Relaxed surfaces of AgNb3F18 (R-3)

Miller indices refer to the conventional cell with roughly a = 8.7 Å, c = 28.2 Å. A slab's termination, or an adsorbate's site, needn't be the most stable one. Unless it was free, the lattice is the bulk crystal's, which may come from another functional.

A (0001) slab (6 Ag, 108 F and 18 Nb atoms, net moment 12 μB), relaxed in r2SCAN+rVV10 with the first 44 atoms held:
132
Lattice="8.5774 0 0 -4.2887 7.4282 0 0 0 40.3203" pbc="T T F"
F 0.072 1.685 16.672
F -1.446 4.09 16.69
F 1.47 4.13 16.69
F -2.865 6.523 16.672
F -0.023 6.636 16.69
F 2.793 6.648 16.672
F 5.745 1.577 16.892
F 2.782 1.664 16.892
F 4.339 4.187 16.892
Nb 1.344 2.573 17.653
Nb -2.732 4.978 17.653
Nb 1.388 7.306 17.653
F 7.093 0.753 18.923
F 1.395 0.909 18.923
F 0.145 3.186 18.935
F -1.602 5.71 18.935
F 4.378 5.766 18.923
F 1.457 5.961 18.935
F 4.418 0.776 18.988
F 2.752 3.214 18.988
F 5.697 3.438 18.988
Ag 0 0 20.147
Ag 4.289 2.476 20.173
F -0.129 1.7 21.332
F 2.881 6.466 21.332
F -2.752 6.69 21.332
F 2.894 1.567 21.397
F 5.773 1.723 21.397
F -1.457 3.944 21.386
F 4.199 4.138 21.397
F 1.602 4.194 21.386
F -0.145 6.719 21.386
Nb -1.388 2.599 22.668
Nb 2.732 4.927 22.668
Nb -1.344 7.331 22.668
F 1.507 0.812 23.429
F 7.121 0.899 23.429
F 4.238 5.717 23.429
F 4.217 0.791 23.648
F 0.023 3.269 23.63
F 5.784 3.256 23.648
F 2.865 3.381 23.648
F -1.47 5.774 23.63
F 1.446 5.814 23.63
F 5.696 1.526 7.324
F 2.762 1.733 7.324
F 4.408 4.17 7.324
F -0.019 1.691 7.382
F -2.814 6.599 7.382
F 2.834 6.566 7.382
F -1.484 4.144 7.64
F 1.442 4.071 7.64
F 0.043 6.641 7.64
Nb 5.845 0.021 8.362
Nb 1.384 2.356 8.362
Nb 5.637 5.052 8.362
F 4.382 0.827 9.624
F 6.978 0.781 9.625
F 1.476 0.994 9.625
F 2.814 3.22 9.624
F 5.67 3.381 9.624
F 4.412 5.653 9.625
F 0.134 3.235 9.721
F -1.554 5.695 9.721
F 1.42 5.927 9.721
Ag 4.289 2.476 10.864
Ag 0 4.952 10.885
F 2.879 1.513 12.047
F 5.827 1.736 12.047
F 4.16 4.179 12.047
F -0.143 1.761 12.107
F -1.393 4.04 12.11
F 1.487 4.202 12.11
F 2.835 6.424 12.107
F -0.094 6.615 12.11
F -2.693 6.671 12.107
Nb -1.344 2.379 13.384
Nb 2.901 5.075 13.384
Nb -1.557 7.403 13.384
F 4.239 0.766 14.142
F 5.794 3.288 14.142
F 2.832 3.374 14.142
F 7.106 0.824 14.35
F 1.449 0.862 14.35
F 4.311 5.742 14.35
F -0.073 3.268 14.365
F 1.495 5.731 14.365
F -1.422 5.858 14.365
F 2.84 1.614 25.971
F 5.76 1.653 25.971
F 1.422 4.047 25.956
F -1.495 4.173 25.956
F 4.266 4.162 25.971
F 0.073 6.637 25.956
F 0.049 1.71 26.179
F -2.832 6.531 26.179
F 2.783 6.616 26.179
Nb 5.633 0.097 26.936
Nb 1.557 2.501 26.936
Nb 5.677 4.83 26.936
F 4.431 0.715 28.214
F 2.693 3.233 28.214
F 0.094 3.289 28.211
F 5.742 3.48 28.214
F -1.487 5.703 28.211
F 1.393 5.865 28.211
F 7.039 0.74 28.274
F 1.41 0.963 28.274
F 4.417 5.726 28.274
Ag 0 4.952 29.435
Ag 0 0 29.457
F -1.42 3.978 30.599
F 1.554 4.21 30.599
F -0.134 6.669 30.599
F 2.813 1.482 30.695
F -0.093 1.649 30.696
F 5.888 1.695 30.695
F 4.165 4.251 30.695
F 2.907 6.523 30.696
F -2.814 6.684 30.696
Nb 2.905 0.12 31.958
Nb 7.021 2.455 31.958
Nb 2.941 4.853 31.958
F -0.043 3.263 32.68
F -1.442 5.834 32.68
F 1.484 5.76 32.68
F 4.308 0.785 32.938
F 2.814 3.305 32.938
F 5.744 3.338 32.938
F 1.526 0.743 32.996
F 7.17 0.95 32.996
F 4.169 5.735 32.996
